Relaxed structures from a DFT study of the 180° domain wall on (11-20) in wurtzite Al0.917Y0.083N

They can include metastable forms and reference structures, such as a clean host or a free molecule. Learned potentials proposed many of the starting structures, and made any amorphous part.

The alloy with the wall at one place (Al110N120Y10), relaxed in r2SCAN+rVV10:
240
Lattice="10.071 0 -0.0012 0 10.95 0.0142 -0.0032 2.7675 23.7842" pbc="T T T"
N 5.441 10.107 0.591
Y 7.672 10.332 0.669
N 7.906 3.011 0.804
N 0.308 4.825 0.845
Al 7.312 4.815 0.784
N 5.365 4.858 0.838
N 7.968 8.226 0.794
Al 4.762 8.444 0.759
Al 9.845 8.368 0.83
N 2.799 8.492 0.824
Al 2.137 10.25 0.839
N 0.142 10.278 0.828
Al 9.824 3.043 0.859
N 2.769 3.057 0.91
Al 4.717 3.095 0.929
Al 2.21 4.834 0.859
N 7.952 5.785 2.241
Al 4.667 5.767 2.333
Al 7.285 7.536 2.336
N 5.353 7.556 2.322
N 0.285 2.114 2.416
Al 2.158 2.101 2.417
Al 7.353 2.165 2.448
N 2.778 5.781 2.372
Al 9.824 5.753 2.386
N 0.368 7.566 2.412
Al 2.251 7.584 2.396
N 2.613 11.208 2.403
Y 4.857 11.211 2.362
Al 9.816 0.306 2.502
N 5.475 2.357 2.457
N 7.865 0.359 2.616
N 4.987 4.844 3.902
Al 4.807 8.391 3.942
N 7.915 8.462 3.919
N 8.001 2.874 4.046
N 2.765 2.973 3.992
Al 4.668 3.041 3.981
Al 9.854 3.01 4.028
Al 2.276 4.844 3.975
N 0.322 4.852 3.994
N 2.872 8.482 3.982
Al 9.81 8.482 3.955
N 0.319 10.299 4.031
Al 2.225 10.296 4.014
Y 7.203 4.884 4.071
Al 7.332 10.279 4.103
N 5.434 10.146 4.252
N 5.505 7.346 5.324
N 5.373 2.127 5.493
Al 4.663 5.702 5.488
N 0.319 7.619 5.533
Al 7.374 7.59 5.526
N 0.364 2.096 5.6
Al 2.253 2.098 5.59
Al 7.314 2.068 5.574
N 2.763 5.778 5.6
Al 9.893 5.783 5.602
Al 2.198 7.604 5.553
N 2.858 11.227 5.575
N 7.936 11.24 5.611
Al 9.816 11.248 5.583
Al 4.788 11.297 5.602
N 8.068 5.9 5.803
N 5.497 4.737 6.865
Y 4.897 8.608 7.048
N 2.879 3.04 7.142
Al 4.807 3.002 7.084
N 7.907 3.021 7.142
N 2.672 8.519 7.136
Al 9.79 8.532 7.096
N 7.817 8.591 7.075
Al 9.816 3.009 7.152
N 0.315 4.815 7.163
Al 2.196 4.836 7.16
Al 7.377 4.851 7.158
N 0.306 10.351 7.156
Al 2.208 10.354 7.161
Al 7.346 10.452 7.186
N 5.478 10.691 7.216
N 0.365 2.128 8.724
Al 2.274 2.138 8.724
Al 7.289 2.163 8.72
Al 9.794 5.74 8.725
N 2.664 5.77 8.733
N 0.255 7.577 8.657
Al 2.157 7.591 8.693
Al 7.399 7.675 8.693
N 2.865 11.273 8.717
N 7.922 11.346 8.728
Al 9.821 11.283 8.712
N 5.364 2.245 8.766
Y 4.891 5.706 8.761
N 7.818 5.757 8.8
Al 4.777 11.375 8.776
N 5.546 7.754 8.931
N 8.039 8.739 10.063
Al 9.879 8.579 10.195
N 0.387 10.376 10.248
Al 7.28 10.426 10.239
N 2.85 3.032 10.321
N 7.915 2.974 10.302
Al 9.811 2.991 10.308
N 0.317 4.793 10.28
Al 2.197 4.829 10.312
N 2.814 8.527 10.253
Al 2.27 10.363 10.292
N 5.359 10.396 10.322
Al 4.761 3.017 10.406
Al 7.336 4.748 10.395
Al 4.731 8.59 10.368
N 5.464 4.731 10.612
N 0.3 7.545 11.725
Al 9.881 5.717 11.827
Al 2.287 7.569 11.812
Y 7.451 7.612 11.822
Al 9.756 11.235 11.768
N 7.829 11.279 11.832
N 0.326 2.068 11.878
Al 2.258 2.072 11.863
N 5.346 2.084 11.906
Al 7.27 2.106 11.86
N 8.007 5.554 11.879
N 2.787 5.755 11.857
Al 4.723 5.792 11.95
N 5.157 7.623 11.933
N 2.855 11.245 11.86
Al 4.785 11.276 11.883
N 9.786 10.157 13.284
Al 0.39 8.454 13.376
N 2.36 3.018 13.518
Al 0.441 3.093 13.495
Al 5.45 3.086 13.511
N 7.36 3.057 13.501
Al 2.888 4.829 13.535
Al 8.05 4.783 13.543
N 9.99 4.841 13.484
N 2.327 8.517 13.488
Al 2.986 10.299 13.511
N 4.888 10.346 13.522
Al 7.901 10.349 13.505
N 4.801 4.842 13.559
Al 5.389 8.557 13.555
N 7.246 8.653 13.723
N 9.77 7.466 14.784
Al 0.42 5.754 15.018
Al 5.451 5.763 15.042
N 7.361 5.755 15.046
Al 2.98 7.593 15.038
N 4.868 7.572 15.045
Y 0.36 11.326 15.015
Al 3.018 2.145 15.068
N 4.909 2.143 15.058
Al 7.927 2.222 15.073
N 9.793 2.438 15.075
N 2.323 5.801 15.074
Al 7.914 7.58 15.057
N 2.573 11.256 15.079
Al 5.48 11.278 15.06
N 7.43 11.325 15.079
N 2.329 3.064 16.623
Al 5.457 3.071 16.611
N 7.361 3.094 16.648
N 4.846 4.846 16.571
Al 2.939 4.879 16.634
Al 7.97 4.901 16.647
N 2.536 8.544 16.62
Al 5.481 8.473 16.6
Al 0.409 3.152 16.663
N 9.889 4.965 16.67
Y 0.328 8.454 16.654
N 7.454 8.486 16.704
N 4.985 10.337 16.673
Al 3.063 10.352 16.662
Al 7.872 10.384 16.715
N 9.72 10.48 16.859
N 4.837 7.468 18.04
N 4.83 2.166 18.134
Al 5.447 5.715 18.125
Al 2.925 2.154 18.196
Al 7.976 2.174 18.185
N 9.894 2.203 18.228
N 2.32 5.781 18.209
N 7.369 5.782 18.225
Al 2.969 7.573 18.187
N 2.327 11.287 18.184
Al 5.453 11.359 18.222
Al 0.431 5.746 18.295
Al 7.995 7.579 18.317
Al 0.416 11.341 18.284
N 7.347 11.322 18.28
N 9.868 7.473 18.503
N 4.767 4.773 19.585
Al 5.426 3.033 19.699
N 7.355 3.09 19.707
Al 0.427 3.041 19.815
N 2.321 3.023 19.796
Al 2.9 4.842 19.762
N 9.949 4.828 19.841
Al 8.04 4.882 19.769
N 2.429 8.552 19.799
Y 5.376 8.607 19.826
N 7.59 8.603 19.838
Al 8.042 10.422 19.816
Al 2.886 10.455 19.804
N 4.751 10.684 19.807
Al 0.46 8.55 19.882
N 9.959 10.402 19.851
N 7.642 5.891 21.313
N 4.817 13.18 21.337
Al 7.942 13.162 21.264
N 2.391 5.745 21.416
Al 0.453 5.787 21.401
Al 8.121 7.669 21.376
Al 0.427 11.302 21.417
N 2.313 11.311 21.408
N 7.368 11.325 21.403
Al 5.432 11.382 21.409
Al 2.918 13.112 21.391
N 9.854 13.101 21.384
Y 5.432 5.649 21.49
Al 2.86 7.619 21.469
N 10.023 7.629 21.455
N 4.691 7.652 21.627
N 7.284 3.331 22.599
Al 5.426 3.036 22.905
Al 0.391 3.081 22.916
Al 8.082 4.965 22.866
N 7.37 8.519 22.883
Al 2.899 10.347 22.929
Al 7.997 10.278 22.897
N 9.934 10.335 22.914
N 4.822 10.357 22.892
N 2.268 3.025 22.969
N 9.98 4.885 22.985
Al 0.435 8.567 22.986
N 2.319 8.574 22.999
Al 5.428 8.599 22.996
Al 2.843 4.821 23.073
N 4.706 4.676 23.307

The alloy with the wall at one place (Al110N120Y10), relaxed in r2SCAN+rVV10:
240
Lattice="10.071 0 -0.0064 0 10.95 0.0157 -0.0153 2.7709 23.7863" pbc="T T T"
N 0.465 10.15 0.598
Al 9.888 8.447 0.718
N 2.85 3.047 0.792
Al 4.749 3.023 0.84
Al 9.817 3.084 0.786
N 0.322 4.829 0.752
Al 2.25 4.82 0.824
N 2.924 8.484 0.786
Al 4.79 8.497 0.825
Al 2.334 10.268 0.753
N 5.312 10.286 0.835
N 7.886 2.954 0.859
Al 7.268 4.721 0.879
N 5.352 4.779 0.913
Al 7.221 10.319 0.91
N 7.991 8.643 1.094
N 0.472 7.422 2.112
Y 9.838 0.346 2.305
Al 9.818 5.718 2.292
Al 2.312 7.528 2.299
N 5.334 7.549 2.339
N 2.796 0.303 2.355
Al 4.736 0.285 2.381
N 5.295 2.103 2.382
Al 7.194 2.128 2.407
Al 2.29 2.183 2.372
N 0.432 2.406 2.381
N 2.867 5.721 2.381
Al 4.757 5.731 2.383
N 7.893 5.774 2.364
Al 7.232 7.591 2.441
N 7.618 0.321 2.454
Al 4.748 3.043 3.93
N 7.888 3.05 3.932
N 5.376 4.816 3.895
Al 7.286 4.858 3.946
Al 4.733 8.444 3.914
Y 9.863 8.427 3.938
N 2.848 3.048 3.975
Al 9.813 3.118 3.963
N 0.321 4.93 3.972
Al 2.235 4.861 3.963
N 2.769 8.456 3.961
N 7.652 8.52 4.014
N 5.224 10.303 3.995
Al 7.147 10.329 4.01
Al 2.333 10.353 4.013
N 0.488 10.453 4.162
Al 4.758 5.678 5.444
N 5.359 7.432 5.359
Al 2.239 2.141 5.536
N 5.37 2.138 5.45
Al 7.282 2.129 5.483
N 0.328 2.176 5.541
N 7.898 5.762 5.513
Al 7.235 7.544 5.535
Al 4.75 11.333 5.531
N 7.891 11.271 5.506
N 2.836 5.735 5.555
Al 9.789 5.721 5.592
Al 2.218 7.543 5.608
N 2.857 11.278 5.596
Al 9.801 11.314 5.591
N 0.347 7.453 5.797
N 5.451 4.734 6.889
Al 4.777 3.003 7.022
N 7.887 2.998 7.041
Al 7.32 4.813 7.05
N 2.853 3.049 7.108
Al 9.784 3.011 7.115
Al 2.169 4.842 7.116
N 7.787 8.541 7.11
Y 4.825 8.603 7.124
Al 2.157 10.373 7.136
Al 7.335 10.438 7.117
N 5.472 10.674 7.11
N 0.262 4.807 7.157
N 2.618 8.54 7.162
Al 9.765 8.519 7.185
N 0.245 10.37 7.174
Al 7.281 2.161 8.62
N 0.365 2.111 8.671
Al 2.254 2.136 8.675
N 5.357 2.212 8.672
N 2.597 5.787 8.704
N 7.811 5.774 8.671
Al 9.758 5.773 8.708
Al 2.099 7.605 8.727
Al 7.348 7.61 8.739
N 2.842 11.273 8.699
N 7.881 11.289 8.74
Al 9.783 11.276 8.745
Al 4.758 11.353 8.697
Y 4.814 5.637 8.78
N 0.211 7.606 8.77
N 5.508 7.643 8.92
N 8.012 3.159 9.995
N 2.796 3.092 10.236
Al 9.892 3.082 10.183
Al 7.228 10.242 10.201
Al 2.255 10.314 10.239
N 5.3 10.3 10.163
Al 4.732 2.986 10.264
N 0.239 4.893 10.298
Al 2.135 4.863 10.278
Al 7.373 4.853 10.302
N 2.792 8.511 10.251
Al 4.727 8.546 10.294
N 7.918 8.523 10.251
Al 9.804 8.568 10.296
N 0.327 10.344 10.268
N 5.492 4.632 10.601
N 4.792 1.898 11.733
Al 2.84 2.065 11.865
Y 7.857 2.092 11.866
N 0.059 2.155 11.872
N 2.275 5.807 11.921
Al 2.903 7.573 11.92
N 4.819 7.597 11.904
Al 7.976 7.616 11.901
N 7.262 11.007 11.885
Al 5.368 11.117 11.854
N 2.35 11.212 11.916
Al 0.455 11.259 11.924
Al 0.359 5.828 11.955
N 7.463 5.808 11.991
Al 5.51 5.851 12.013
N 9.904 7.628 11.952
N 7.263 8.579 13.308
Al 5.392 8.529 13.426
Al 7.94 10.305 13.441
N 2.465 3.046 13.512
Al 0.479 3.052 13.497
Y 5.237 3.053 13.542
N 9.939 4.873 13.523
Al 2.874 4.96 13.49
N 4.721 5.149 13.52
Al 0.469 8.534 13.482
N 2.369 8.522 13.478
Al 2.919 10.338 13.482
N 4.803 10.33 13.455
N 9.863 10.343 13.46
Al 8.017 4.857 13.571
N 7.438 3.113 13.707
N 4.918 7.626 15.04
N 2.269 11.243 15.033
Al 0.384 11.253 15.045
N 9.91 2.132 15.074
N 7.27 5.584 15.128
Al 0.458 5.795 15.103
N 2.345 5.798 15.106
Al 5.391 5.804 15.103
N 0.004 7.624 15.069
Al 2.939 7.619 15.075
Al 5.415 11.158 15.051
N 7.367 11.222 15.069
Al 2.874 2.079 15.174
Al 7.979 2.127 15.165
Y 7.871 7.652 15.158
N 4.761 1.948 15.396
N 4.699 10.19 16.453
Al 0.397 3.084 16.647
N 4.819 4.872 16.634
N 9.852 4.893 16.65
Al 2.856 10.33 16.598
N 9.926 10.337 16.621
N 7.356 3.019 16.741
N 2.278 3.088 16.653
Al 5.423 3.102 16.734
Al 7.933 4.831 16.698
Al 2.913 4.878 16.666
Al 0.468 8.529 16.653
N 2.33 8.517 16.651
Al 5.347 8.494 16.651
Al 8.023 10.396 16.695
N 7.221 8.709 16.983
N 4.708 7.472 18.053
N 9.939 2.199 18.228
Al 0.39 5.785 18.236
N 2.288 5.761 18.241
Al 5.412 5.762 18.207
N 7.352 5.843 18.243
Al 2.855 7.576 18.205
N 9.921 7.619 18.21
Al 0.414 11.309 18.203
N 2.358 11.317 18.189
N 7.641 11.34 18.23
Y 5.404 11.374 18.152
Al 2.86 2.244 18.256
Al 8.041 2.201 18.292
N 4.721 2.478 18.329
Al 8.018 7.661 18.327
Al 0.404 3.103 19.809
N 2.294 3.106 19.843
N 7.354 3.143 19.804
Al 2.914 4.911 19.829
Al 7.952 4.923 19.813
N 9.862 4.911 19.811
Al 0.404 8.526 19.823
N 2.352 8.512 19.821
Al 2.8 10.397 19.828
Al 8.106 10.415 19.783
N 10.017 10.389 19.801
Al 5.431 3.189 19.87
N 4.838 4.986 19.866
Y 5.407 8.477 19.868
N 7.649 8.57 19.931
N 4.638 10.482 19.958
N 7.255 11.449 21.11
N 9.856 13.123 21.338
Al 7.943 13.171 21.35
Al 0.409 5.772 21.414
N 2.292 5.78 21.406
N 7.368 5.764 21.404
N 9.954 7.589 21.413
Al 0.427 11.321 21.402
N 2.322 11.338 21.426
Al 5.377 11.395 21.35
Al 2.928 13.147 21.384
N 4.823 13.186 21.416
Al 5.446 5.766 21.491
Al 8.056 7.54 21.456
Al 2.848 7.587 21.453
N 4.696 7.457 21.651
Al 0.453 3.07 22.866
N 2.375 3.119 22.916
Al 2.936 4.887 22.942
Al 0.427 8.599 22.927
N 9.899 10.347 22.865
Al 2.955 10.364 22.92
N 7.352 3.04 22.979
Al 5.418 3.086 22.978
N 4.866 4.848 23.01
Al 7.944 4.832 22.971
N 9.873 4.845 22.961
N 7.275 8.248 22.965
Al 5.366 8.434 23.04
N 2.349 8.598 22.967
N 4.999 10.348 22.954
Y 7.643 10.369 22.97

The alloy with the wall at one place (Al110N120Y10), relaxed in r2SCAN+rVV10:
240
Lattice="10.071 0 0 0 10.95 0 -0.0303 2.8051 23.7823" pbc="T T T"
N 0.465 10.149 0.6
Al 9.89 8.446 0.726
N 2.851 3.043 0.793
Al 4.75 3.021 0.837
Al 9.819 3.081 0.795
N 0.325 4.826 0.754
Al 2.252 4.817 0.825
N 2.925 8.481 0.789
Al 4.792 8.497 0.825
Al 2.334 10.265 0.755
N 5.313 10.285 0.835
N 7.887 2.954 0.86
Al 7.269 4.72 0.876
N 5.353 4.777 0.906
Al 7.223 10.319 0.91
N 7.993 8.642 1.093
N 0.473 7.422 2.115
Y 9.84 0.34 2.318
Al 9.822 5.715 2.3
Al 2.313 7.525 2.303
N 5.335 7.546 2.337
N 2.794 0.297 2.359
Al 4.735 0.281 2.383
N 5.296 2.098 2.377
Al 7.196 2.126 2.408
Al 2.29 2.178 2.372
N 0.43 2.401 2.385
N 2.867 5.718 2.383
Al 4.757 5.728 2.374
N 7.896 5.773 2.36
Al 7.233 7.589 2.439
N 7.62 0.319 2.457
Al 4.75 3.036 3.922
N 7.887 3.05 3.938
N 5.377 4.811 3.878
Al 7.287 4.858 3.939
Al 4.738 8.437 3.914
Y 9.861 8.423 3.949
N 2.848 3.04 3.976
Al 9.812 3.114 3.975
N 0.326 4.925 3.974
Al 2.239 4.854 3.969
N 2.772 8.449 3.968
N 7.652 8.52 4.012
Al 2.332 10.346 4.019
N 5.223 10.296 3.996
Al 7.146 10.328 4.014
N 0.485 10.448 4.173
N 5.369 2.121 5.435
Al 4.761 5.673 5.426
N 5.366 7.425 5.36
Al 2.227 2.129 5.532
Al 7.28 2.126 5.487
N 7.912 5.764 5.5
Al 7.239 7.548 5.536
Al 4.748 11.323 5.532
N 7.885 11.27 5.515
N 0.318 2.173 5.552
N 2.84 5.729 5.564
Al 9.803 5.718 5.599
Al 2.213 7.531 5.611
N 2.853 11.263 5.606
Al 9.792 11.312 5.604
N 0.348 7.451 5.8
N 5.467 4.689 6.827
Al 4.742 2.99 6.99
Al 7.329 4.8 7.012
N 2.831 3.04 7.096
N 7.897 3 7.059
Al 9.789 3.015 7.144
Y 4.78 8.612 7.109
N 7.82 8.56 7.098
Al 7.328 10.439 7.136
N 5.472 10.663 7.115
N 0.289 4.809 7.166
Al 2.203 4.839 7.152
N 2.582 8.522 7.183
Al 9.778 8.521 7.203
N 0.238 10.375 7.189
Al 2.136 10.361 7.154
N 5.262 2.187 8.607
Al 7.193 2.156 8.582
N 7.802 5.779 8.621
N 0.326 2.133 8.697
Al 2.264 2.114 8.653
Y 4.987 5.637 8.731
N 2.682 5.757 8.746
Al 9.775 5.772 8.689
Al 2.105 7.545 8.724
Al 7.384 7.621 8.688
N 2.805 11.264 8.682
N 7.865 11.333 8.733
Al 9.784 11.321 8.733
Al 4.736 11.353 8.677
N 0.167 7.588 8.781
N 5.511 7.658 8.834
N 7.211 3.235 10.099
Al 5.329 3.017 10.301
Al 0.494 3.098 10.328
N 2.369 3.059 10.3
Al 7.92 4.906 10.321
N 7.487 8.507 10.335
Al 2.923 10.269 10.311
N 4.838 10.271 10.252
Al 7.971 10.284 10.335
N 9.843 4.848 10.373
Al 2.857 4.852 10.436
Al 0.345 8.548 10.403
N 2.269 8.514 10.35
Al 5.543 8.561 10.396
N 9.889 10.36 10.371
N 4.729 4.718 10.695
N 4.776 1.917 11.668
Al 2.868 2.062 11.828
Y 8.002 2.128 11.792
Al 5.392 11.139 11.815
N 0.139 2.135 11.918
Al 0.371 5.797 11.927
N 2.252 5.819 11.932
N 7.365 5.781 11.938
Al 2.914 7.615 11.881
N 4.822 7.643 11.869
Al 7.976 7.61 11.892
N 7.264 11.053 11.863
Al 0.493 11.223 11.907
N 2.362 11.183 11.88
Al 5.425 5.85 11.992
N 9.874 7.608 11.96
N 7.267 8.589 13.307
Al 5.388 8.548 13.434
Al 7.936 10.324 13.441
N 4.822 10.361 13.447
N 2.496 3.05 13.515
Al 0.515 3.053 13.529
Y 5.236 3.053 13.502
Al 7.995 4.842 13.547
N 9.929 4.87 13.522
Al 2.879 4.97 13.512
Al 0.468 8.527 13.496
N 2.379 8.523 13.481
Al 2.932 10.343 13.482
N 9.871 10.341 13.471
N 7.451 3.077 13.645
N 4.724 5.164 13.552
N 4.925 7.636 15.044
Al 5.425 11.173 15.048
Al 0.393 11.255 15.044
N 2.279 11.252 15.028
Al 7.984 2.127 15.141
N 9.918 2.135 15.088
N 7.276 5.572 15.111
Al 0.45 5.795 15.1
N 2.338 5.804 15.118
Al 5.398 5.81 15.115
N 0 7.623 15.076
Al 2.942 7.622 15.077
N 7.376 11.225 15.07
Al 2.893 2.088 15.171
Y 7.866 7.651 15.154
N 4.779 1.966 15.377
N 4.706 10.203 16.45
N 4.824 4.88 16.643
Al 2.861 10.337 16.596
N 9.934 10.34 16.628
N 7.364 3.021 16.724
Al 0.404 3.084 16.651
N 2.286 3.09 16.653
Al 5.431 3.109 16.725
Al 7.941 4.831 16.691
Al 2.917 4.882 16.671
N 9.857 4.893 16.657
Al 0.472 8.531 16.655
N 2.335 8.523 16.652
Al 5.352 8.507 16.653
Al 8.031 10.4 16.692
N 7.227 8.713 16.98
N 4.714 7.48 18.054
N 9.944 2.201 18.235
Al 0.395 5.788 18.236
N 2.293 5.766 18.244
Al 5.416 5.768 18.21
N 7.357 5.846 18.237
Al 2.86 7.58 18.206
N 9.925 7.621 18.217
Al 0.419 11.311 18.203
N 2.362 11.32 18.189
N 7.649 11.343 18.227
Y 5.412 11.377 18.154
Al 2.866 2.246 18.255
Al 8.046 2.205 18.282
N 4.729 2.48 18.321
Al 8.023 7.664 18.325
Al 0.409 3.104 19.809
N 2.299 3.107 19.843
N 7.358 3.145 19.797
Al 2.917 4.913 19.83
Al 7.957 4.924 19.809
N 9.865 4.912 19.818
Al 0.408 8.527 19.824
N 2.355 8.514 19.823
Al 2.803 10.399 19.828
Al 8.111 10.417 19.781
N 10.021 10.39 19.808
Al 5.435 3.191 19.865
N 4.842 4.988 19.866
Y 5.411 8.481 19.87
N 7.653 8.572 19.929
N 4.641 10.484 19.959
N 7.257 11.45 21.108
Al 5.379 11.397 21.35
N 9.859 13.123 21.344
Al 7.945 13.172 21.346
Al 0.411 5.772 21.414
N 2.294 5.78 21.407
N 7.371 5.764 21.401
N 9.957 7.589 21.42
Al 0.431 11.322 21.403
N 2.326 11.339 21.427
Al 2.931 13.148 21.384
N 4.827 13.188 21.414
Al 5.449 5.766 21.49
Al 8.06 7.541 21.454
Al 2.85 7.587 21.453
N 4.698 7.457 21.65
Al 0.454 3.069 22.867
N 2.377 3.118 22.917
Al 2.938 4.885 22.941
Al 0.43 8.598 22.928
N 9.903 10.346 22.872
Al 2.957 10.363 22.921
N 7.354 3.04 22.977
Al 5.42 3.085 22.976
N 4.867 4.848 23.008
Al 7.947 4.832 22.97
N 9.875 4.845 22.968
N 7.277 8.249 22.962
Al 5.368 8.434 23.037
N 2.352 8.596 22.969
N 5.001 10.349 22.954
Y 7.646 10.37 22.968

The alloy with the wall at one place (Al110N120Y10), relaxed in r2SCAN+rVV10:
240
Lattice="10.071 0 0 0 10.95 0 -0.0303 2.8051 23.7823" pbc="T T T"
N 0.472 10.149 0.604
Al 9.895 8.447 0.73
N 2.857 3.047 0.796
Al 4.755 3.023 0.844
Al 9.824 3.083 0.797
N 0.329 4.828 0.756
Al 2.256 4.82 0.827
N 2.93 8.484 0.791
Al 4.796 8.498 0.828
Al 2.341 10.268 0.758
N 5.319 10.286 0.84
N 7.893 2.955 0.862
Al 7.275 4.721 0.88
N 5.359 4.779 0.914
Al 7.228 10.32 0.913
N 7.998 8.644 1.096
N 0.479 7.422 2.117
Y 9.845 0.345 2.317
Al 9.826 5.717 2.302
Al 2.318 7.528 2.302
N 5.342 7.548 2.339
N 2.805 0.302 2.36
Al 4.744 0.285 2.387
N 5.303 2.102 2.385
Al 7.202 2.128 2.409
Al 2.298 2.181 2.376
N 0.439 2.404 2.385
N 2.874 5.721 2.382
Al 4.764 5.73 2.382
N 7.9 5.774 2.364
Al 7.239 7.59 2.442
N 7.625 0.321 2.457
Al 4.756 3.042 3.931
N 7.896 3.05 3.933
N 5.384 4.814 3.891
Al 7.294 4.858 3.946
Al 4.742 8.443 3.913
Y 9.871 8.427 3.949
N 2.856 3.047 3.978
Al 9.821 3.116 3.974
N 0.329 4.928 3.975
Al 2.243 4.859 3.964
N 2.778 8.455 3.963
N 7.661 8.52 4.014
N 5.233 10.302 4.004
Al 7.155 10.328 4.013
Al 2.343 10.352 4.017
N 0.498 10.451 4.167
Al 4.766 5.677 5.437
N 5.369 7.429 5.356
Al 2.248 2.139 5.54
N 5.379 2.139 5.45
Al 7.291 2.128 5.482
N 0.338 2.174 5.545
N 7.907 5.763 5.51
Al 7.244 7.544 5.535
Al 4.762 11.338 5.538
N 7.901 11.271 5.508
N 2.843 5.733 5.554
Al 9.796 5.719 5.601
Al 2.223 7.539 5.608
N 2.869 11.277 5.6
Al 9.81 11.313 5.599
N 0.354 7.449 5.8
N 5.463 4.73 6.875
Al 4.783 3.004 7.023
N 7.899 2.999 7.036
Al 7.33 4.813 7.045
N 2.859 3.049 7.113
Al 9.796 3.006 7.129
Al 2.174 4.841 7.116
N 7.802 8.547 7.105
Y 4.821 8.621 7.103
Al 2.168 10.375 7.142
Al 7.348 10.441 7.124
N 5.488 10.685 7.122
N 0.266 4.803 7.162
N 2.616 8.54 7.161
Al 9.778 8.516 7.198
N 0.256 10.37 7.175
Al 7.289 2.175 8.611
N 0.379 2.107 8.684
Al 2.275 2.13 8.679
N 5.357 2.237 8.677
N 2.609 5.783 8.694
N 7.801 5.776 8.667
Al 9.763 5.765 8.718
Al 2.108 7.605 8.721
Al 7.346 7.618 8.719
N 2.869 11.265 8.701
N 7.888 11.293 8.745
Al 4.797 11.36 8.715
Y 4.833 5.648 8.752
N 0.209 7.601 8.78
Al 9.795 11.268 8.75
N 5.499 7.671 8.892
N 8.033 3.197 9.978
Al 9.875 3.08 10.2
Al 2.247 10.327 10.25
N 5.35 10.322 10.243
Al 4.733 2.992 10.308
N 2.801 3.068 10.276
N 0.283 4.893 10.323
Al 2.155 4.882 10.295
Al 7.349 4.886 10.327
N 2.826 8.514 10.262
Al 4.738 8.537 10.319
N 7.899 8.484 10.277
Al 9.777 8.521 10.346
N 0.365 10.31 10.263
Al 7.277 10.263 10.261
N 5.477 4.691 10.639
N 5.263 1.938 11.682
Al 2.234 2.103 11.831
Y 7.514 2.096 11.77
N 2.767 5.799 11.813
Al 2.257 7.601 11.824
N 5.288 7.599 11.833
Al 7.227 7.589 11.791
N 8.031 10.991 11.781
N 2.748 11.24 11.83
Al 4.693 11.19 11.774
Al 9.909 11.174 11.844
N 0.253 2.122 11.853
Al 4.709 5.838 11.916
N 7.905 5.81 11.906
Al 9.82 5.831 11.887
N 0.337 7.618 11.884
N 7.269 8.636 13.322
N 2.415 3.038 13.528
Y 5.167 3.048 13.549
Al 0.409 3.053 13.547
Al 2.813 4.942 13.529
N 9.955 4.868 13.546
Al 0.504 8.537 13.538
N 2.421 8.522 13.496
Al 5.38 8.573 13.45
Al 2.899 10.339 13.513
Al 8.011 10.297 13.477
N 9.95 10.306 13.546
N 4.811 10.363 13.459
Al 7.997 4.828 13.579
N 4.676 5.126 13.589
N 7.439 3.09 13.689
N 4.931 7.627 15.043
Al 5.427 11.166 15.048
N 9.896 2.123 15.107
N 7.268 5.575 15.12
Al 0.447 5.794 15.114
N 2.325 5.809 15.123
Al 5.397 5.803 15.109
N -0.002 7.615 15.082
Al 2.964 7.615 15.078
Y 7.867 7.647 15.126
N 7.377 11.222 15.066
Al 0.406 11.253 15.076
N 2.28 11.252 15.053
Al 2.864 2.081 15.193
Al 7.967 2.122 15.158
N 4.755 1.946 15.417
N 4.715 10.188 16.453
N 4.819 4.879 16.646
Al 2.871 10.327 16.608
N 9.935 10.336 16.649
N 7.353 3.018 16.743
Al 0.391 3.085 16.665
N 2.273 3.093 16.666
Al 5.422 3.108 16.742
Al 7.931 4.829 16.7
Al 2.914 4.883 16.677
N 9.848 4.891 16.667
Al 0.471 8.527 16.663
N 2.336 8.516 16.652
Al 5.365 8.494 16.654
Al 8.031 10.392 16.698
N 7.241 8.698 16.968
N 4.716 7.477 18.057
N 9.94 2.196 18.247
Al 0.394 5.785 18.244
N 2.292 5.765 18.25
Al 5.415 5.766 18.215
N 7.355 5.842 18.246
Al 2.862 7.579 18.209
N 9.928 7.617 18.224
Al 0.422 11.308 18.216
N 2.367 11.319 18.196
N 7.639 11.336 18.23
Y 5.403 11.381 18.151
Al 2.863 2.248 18.266
Al 8.041 2.199 18.294
N 4.722 2.485 18.338
Al 8.025 7.658 18.323
Al 0.407 3.103 19.818
N 7.358 3.143 19.808
Al 2.918 4.912 19.837
Al 7.956 4.922 19.816
N 9.865 4.91 19.825
Al 0.41 8.526 19.829
N 2.358 8.514 19.826
Al 2.807 10.398 19.835
Al 8.109 10.414 19.784
N 10.02 10.389 19.816
N 2.296 3.108 19.852
Al 5.435 3.192 19.877
N 4.842 4.989 19.874
Y 5.412 8.481 19.873
N 7.654 8.568 19.928
N 4.645 10.485 19.961
N 7.261 11.448 21.113
Al 0.414 5.772 21.419
N 2.296 5.781 21.413
N 7.373 5.764 21.407
N 9.959 7.589 21.424
Al 0.432 11.321 21.409
N 2.328 11.339 21.431
Al 5.383 11.397 21.353
Al 2.933 13.148 21.39
N 9.861 13.122 21.352
N 4.828 13.187 21.422
Al 7.948 13.171 21.354
Al 5.452 5.768 21.496
Al 8.061 7.541 21.456
Al 2.854 7.587 21.458
N 4.701 7.459 21.655
Al 0.458 3.07 22.872
N 2.381 3.12 22.922
Al 2.942 4.887 22.947
Al 0.432 8.598 22.931
N 9.905 10.346 22.877
Al 2.961 10.364 22.924
N 7.357 3.041 22.982
Al 5.423 3.086 22.983
N 4.871 4.849 23.014
Al 7.95 4.832 22.974
N 9.879 4.845 22.972
N 7.28 8.249 22.965
Al 5.372 8.435 23.042
N 2.354 8.598 22.971
N 5.005 10.349 22.957
Y 7.649 10.369 22.973
